Relaxed structures from a DFT study of gaseous BH(NMe2)2; name: bis(dimethylamino)borane

They can include metastable forms and fragments. An ion may have rearranged or come apart. Learned potentials proposed many of the starting structures.

The neutral form of BH(NMe2)2 (1 B, 4 C, 13 H and 2 N atoms, singlet), relaxed in ωB97X-D3(BJ):
20
pbc="F F F"
B -0.011 0.524 0.618
H -0.022 1.302 1.538
C 0.034 -1.99 0.106
N -0.259 -0.838 0.936
C -0.806 -1.202 2.23
H -0.876 -2.453 -0.321
H 0.709 -1.721 -0.716
H 0.544 -2.763 0.708
H -0.946 -0.303 2.846
H -0.133 -1.895 2.768
H -1.787 -1.703 2.128
C 0.788 2.408 -0.803
N 0.252 1.066 -0.668
C -0.01 0.434 -1.946
H 0.906 2.868 0.187
H 0.118 3.046 -1.409
H 1.777 2.401 -1.298
H -0.675 -0.43 -1.828
H -0.516 1.149 -2.618
H 0.914 0.101 -2.456

The cation of BH(NMe2)2 (1 B, 4 C, 13 H and 2 N atoms, charge +1, doublet), relaxed in ωB97X-D3(BJ):
20
pbc="F F F"
B -0.032 0.43 0.726
H -0.082 1.022 1.757
C 0.081 -1.964 -0.257
N -0.28 -0.984 0.756
C -0.844 -1.567 1.969
H -0.816 -2.245 -0.838
H 0.852 -1.579 -0.931
H 0.456 -2.872 0.238
H -1.202 -0.781 2.642
H -0.073 -2.169 2.479
H -1.673 -2.238 1.693
C 0.721 2.535 -0.344
N 0.266 1.152 -0.461
C 0.063 0.721 -1.838
H 0.946 2.778 0.701
H -0.061 3.215 -0.721
H 1.622 2.67 -0.963
H -0.646 -0.11 -1.9
H -0.329 1.564 -2.425
H 1.029 0.422 -2.283
